Relaxed structures: R-3m Bi2Te3(0001) on C2/c NdNbO4(22-1)

6 cells of Bi2Te3(0001) on 2 of NdNbO4(22-1), with [10-10] along [102]; the film is strained by +3.6% and +0.4% in the plane and −2.4% along its normal. The learned potential PET-MAD placed the film on the substrate, for up to three pairs of terminations. DFT then relaxed up to 6 Å on each side of the interface, with the rest of the substrate held and the rest of the film rigid, and the same atoms of each slab alone.

The interface (36 Bi, 24 Nb, 24 Nd, 96 O and 54 Te atoms), relaxed in r2SCAN+rVV10:
234
Lattice="-0.2422 7.7823 0 -13.4023 0 0 0 0 64" pbc="T T F"
O -11.521 7.749 7.775
O -4.819 7.749 7.775
O -13.018 2.543 8.681
O -6.317 2.543 8.681
O -8.593 0.501 8.84
O -1.891 0.501 8.84
O -8.849 3.832 8.977
O -2.148 3.832 8.977
Nb -7.949 2.19 9.395
Nb -1.248 2.19 9.395
Nb -10.875 0.107 9.46
Nb -4.173 0.107 9.46
Nd -11.201 3.94 9.459
Nd -4.5 3.94 9.459
Nd -7.946 6.121 9.515
Nd -1.245 6.121 9.515
O -10.275 6.185 9.876
O -3.574 6.185 9.876
O -10.45 1.916 10.159
O -3.749 1.916 10.159
O -12.84 7.513 10.204
O -6.139 7.513 10.204
O -13.174 4.502 10.772
O -6.473 4.502 10.772
O -7.724 1.916 11.225
O -1.023 1.916 11.225
O -10.648 4.378 11.827
O -3.947 4.378 11.827
O -8.352 6.453 11.798
O -1.651 6.453 11.798
O -10.599 -0.001 12.184
O -3.898 -0.001 12.184
Nd -13.056 0.303 12.51
Nd -6.354 0.303 12.51
Nb -10.064 6.097 12.471
Nb -3.363 6.097 12.471
Nd -9.704 2.23 12.597
Nd -3.003 2.23 12.597
Nb -12.981 4.203 12.608
Nb -6.28 4.203 12.608
O -12.171 2.528 13.044
O -5.47 2.528 13.044
O -7.998 3.943 13.226
O -1.297 3.943 13.226
O -12.377 5.896 13.212
O -5.676 5.896 13.212
O -8.312 0.722 13.949
O -1.611 0.722 13.949
O -9.845 5.878 14.305
O -3.144 5.878 14.305
O -10.159 2.716 14.95
O -3.458 2.716 14.95
O -12.45 0.647 14.97
O -5.749 0.647 14.97
O -12.705 4.1 15.199
O -6.004 4.1 15.199
Nb -11.89 2.395 15.524
Nb -5.189 2.395 15.524
Nd -8.449 4.345 15.621
Nd -1.748 4.345 15.621
Nd -11.778 6.293 15.673
Nd -5.077 6.293 15.673
Nb -8.095 0.461 15.769
Nb -1.394 0.461 15.769
O -7.523 6.538 16.094
O -0.821 6.538 16.094
O -9.826 0.14 16.344
O -3.125 0.14 16.344
O -7.535 2.209 16.324
O -0.834 2.209 16.324
O -10.382 4.761 16.989
O -3.681 4.761 16.989
O -11.673 2.134 17.345
O -4.972 2.134 17.345
O -7.819 4.686 18.009
O -1.118 4.686 18.009
O -12.229 6.755 17.989
O -5.528 6.755 17.989
O -7.831 0.357 18.239
O -1.13 0.357 18.239
Nb -7.259 6.434 18.564
Nb -0.557 6.434 18.564
Nd -10.277 0.602 18.66
Nd -3.576 0.602 18.66
Nd -6.905 2.55 18.713
Nd -0.204 2.55 18.713
Nb -10.165 4.5 18.809
Nb -3.464 4.5 18.809
O -9.35 2.795 19.134
O -2.649 2.795 19.134
O -11.896 4.179 19.384
O -5.195 4.179 19.384
O -9.605 6.248 19.364
O -2.904 6.248 19.364
O -12.21 1.017 20.029
O -5.509 1.017 20.029
O -7.042 6.173 20.384
O -0.341 6.173 20.384
O -9.646 0.972 21.07
O -2.947 0.959 21.061
O -7.338 2.951 21.051
O -0.631 2.959 21.052
O -9.882 4.383 21.277
O -3.188 4.366 21.294
Nb -9.063 2.692 21.661
Nb -2.355 2.68 21.651
Nd -5.644 4.637 21.686
Nd -12.328 4.661 21.684
Nb -5.258 0.745 21.832
Nb -11.97 0.775 21.843
Nd -8.988 6.585 21.769
Nd -2.289 6.581 21.776
O -4.712 6.829 22.098
O -11.424 6.856 22.096
O -11.403 2.534 22.422
O -4.713 2.489 22.442
O -6.982 0.399 22.457
O -0.304 0.418 22.451
O -7.643 4.953 22.987
O -0.907 4.977 22.977
O -2.177 2.339 23.482
O -8.884 2.359 23.496
O -4.977 4.92 24.037
O -11.611 4.981 24.074
O -2.732 7.125 24.102
O -9.441 7.157 24.065
O -11.741 0.723 24.298
O -5.002 0.651 24.42
Nd -7.356 0.766 24.713
Nd -0.671 0.789 24.703
Nd -4.169 2.898 24.746
Nd -10.858 2.961 24.747
Nb -11.176 6.789 24.734
Nb -7.396 4.675 24.81
Nb -0.732 4.714 24.806
Nb -4.469 6.672 24.762
O -6.522 2.999 25.189
O -13.236 3.065 25.199
O -6.773 6.386 25.34
O -2.417 4.361 25.393
O -13.476 6.413 25.351
O -9.048 4.354 25.5
O -10.85 6.971 26.449
O -4.144 6.55 26.477
Te -8.147 1.027 28.109
Te -12.682 1.083 28.15
Te -3.645 1.178 28.088
Te -10.541 4.699 28.226
Te -6.052 4.866 28.209
Te -1.503 4.949 28.285
Bi -10.645 7.414 29.643
Bi -3.765 3.613 29.836
Bi -6.116 7.489 29.775
Bi -12.735 3.585 29.93
Bi -8.237 3.569 29.862
Bi -1.661 7.521 29.869
Te -8.368 6.24 31.727
Te -5.988 2.285 31.85
Te -12.832 6.271 31.799
Te -3.93 6.281 31.836
Te -10.469 2.224 31.852
Te -1.587 2.312 31.906
Bi -12.721 1.018 33.836
Bi -8.253 1.018 33.836
Bi -3.786 1.018 33.836
Bi -10.608 4.909 33.836
Bi -6.141 4.909 33.836
Bi -1.673 4.909 33.836
Te -12.82 3.607 35.507
Te -8.352 3.607 35.507
Te -3.885 3.607 35.507
Te -10.707 7.498 35.507
Te -6.24 7.498 35.507
Te -1.772 7.498 35.507
Te -10.481 2.324 38.446
Te -6.013 2.324 38.446
Te -1.546 2.324 38.446
Te -12.835 6.215 38.446
Te -8.368 6.215 38.446
Te -3.9 6.215 38.446
Bi -12.694 1.022 40.118
Bi -8.226 1.022 40.118
Bi -3.759 1.022 40.118
Bi -10.581 4.913 40.118
Bi -6.114 4.913 40.118
Bi -1.646 4.913 40.118
Te -12.787 3.614 42.113
Te -8.32 3.614 42.113
Te -3.853 3.614 42.113
Te -10.675 7.505 42.113
Te -6.207 7.505 42.113
Te -1.74 7.505 42.113
Bi -10.527 2.315 44.109
Bi -6.06 2.315 44.109
Bi -1.593 2.315 44.109
Bi -12.882 6.206 44.109
Bi -8.415 6.206 44.109
Bi -3.947 6.206 44.109
Te -12.739 1.013 45.781
Te -8.272 1.013 45.781
Te -3.804 1.013 45.781
Te -10.626 4.904 45.781
Te -6.159 4.904 45.781
Te -1.692 4.904 45.781
Te -12.755 3.621 48.719
Te -8.287 3.621 48.719
Te -3.82 3.621 48.719
Te -10.642 7.513 48.719
Te -6.175 7.513 48.719
Te -1.707 7.513 48.719
Bi -10.5 2.319 50.392
Bi -6.033 2.319 50.392
Bi -1.565 2.319 50.392
Bi -12.855 6.21 50.392
Bi -8.388 6.21 50.392
Bi -3.92 6.21 50.392
Te -12.73 1.018 52.386
Te -8.263 1.018 52.386
Te -3.795 1.018 52.386
Te -10.618 4.909 52.386
Te -6.15 4.909 52.386
Te -1.683 4.909 52.386
Bi -12.84 3.606 54.417
Bi -8.372 3.606 54.417
Bi -3.905 3.606 54.417
Bi -10.727 7.497 54.417
Bi -6.26 7.497 54.417
Bi -1.792 7.497 54.417
Te -10.593 2.302 56.08
Te -6.126 2.302 56.08
Te -1.658 2.302 56.08
Te -12.948 6.193 56.08
Te -8.481 6.193 56.08
Te -4.013 6.193 56.08

The strained slab of R-3m Bi2Te3(0001) alone (36 Bi and 54 Te atoms), relaxed in r2SCAN+rVV10:
90
Lattice="-0.2422 7.7823 0 -13.4023 0 0 0 0 40.96" pbc="T T F"
Te -12.506 1.063 6.524
Te -8.039 1.063 6.524
Te -3.571 1.063 6.524
Te -10.393 4.954 6.524
Te -5.926 4.954 6.524
Te -1.459 4.954 6.524
Bi -12.614 3.657 8.184
Bi -8.147 3.657 8.184
Bi -3.679 3.657 8.184
Bi -10.501 7.548 8.184
Bi -6.034 7.548 8.184
Bi -1.566 7.548 8.184
Te -10.372 2.353 10.19
Te -5.905 2.353 10.19
Te -1.437 2.353 10.19
Te -12.727 6.244 10.19
Te -8.259 6.244 10.19
Te -3.792 6.244 10.191
Bi -12.611 1.05 12.199
Bi -8.143 1.05 12.199
Bi -3.676 1.05 12.199
Bi -10.498 4.942 12.199
Bi -6.031 4.942 12.199
Bi -1.563 4.942 12.199
Te -12.71 3.64 13.871
Te -8.242 3.64 13.871
Te -3.775 3.64 13.871
Te -10.597 7.531 13.871
Te -6.13 7.531 13.871
Te -1.662 7.531 13.871
Te -10.371 2.357 16.809
Te -5.903 2.357 16.809
Te -1.436 2.357 16.809
Te -12.725 6.248 16.809
Te -8.258 6.248 16.809
Te -3.791 6.248 16.809
Bi -12.584 1.055 18.482
Bi -8.116 1.055 18.482
Bi -3.649 1.055 18.482
Bi -10.471 4.946 18.482
Bi -6.004 4.946 18.482
Bi -1.536 4.946 18.482
Te -12.678 3.647 20.477
Te -8.21 3.647 20.477
Te -3.743 3.647 20.477
Te -10.565 7.538 20.477
Te -6.097 7.538 20.477
Te -1.63 7.538 20.477
Bi -10.418 2.348 22.473
Bi -5.95 2.348 22.473
Bi -1.483 2.348 22.473
Bi -12.772 6.239 22.473
Bi -8.305 6.239 22.473
Bi -3.837 6.239 22.473
Te -12.629 1.045 24.145
Te -8.162 1.045 24.145
Te -3.694 1.045 24.145
Te -10.517 4.937 24.145
Te -6.049 4.937 24.145
Te -1.582 4.937 24.145
Te -12.645 3.654 27.083
Te -8.177 3.654 27.083
Te -3.71 3.654 27.083
Te -10.532 7.545 27.083
Te -6.065 7.545 27.083
Te -1.597 7.545 27.083
Bi -10.39 2.352 28.755
Bi -5.923 2.352 28.755
Bi -1.455 2.352 28.755
Bi -12.745 6.243 28.755
Bi -8.278 6.243 28.755
Bi -3.81 6.243 28.755
Te -12.62 1.051 30.749
Te -8.153 1.051 30.749
Te -3.685 1.051 30.749
Te -10.508 4.942 30.749
Te -6.04 4.942 30.749
Te -1.573 4.942 30.749
Bi -12.73 3.639 32.781
Bi -8.262 3.639 32.781
Bi -3.795 3.639 32.781
Bi -10.617 7.53 32.781
Bi -6.15 7.53 32.781
Bi -1.682 7.53 32.781
Te -10.483 2.335 34.443
Te -6.016 2.335 34.443
Te -1.548 2.335 34.443
Te -12.838 6.226 34.443
Te -8.371 6.226 34.443
Te -3.903 6.226 34.443
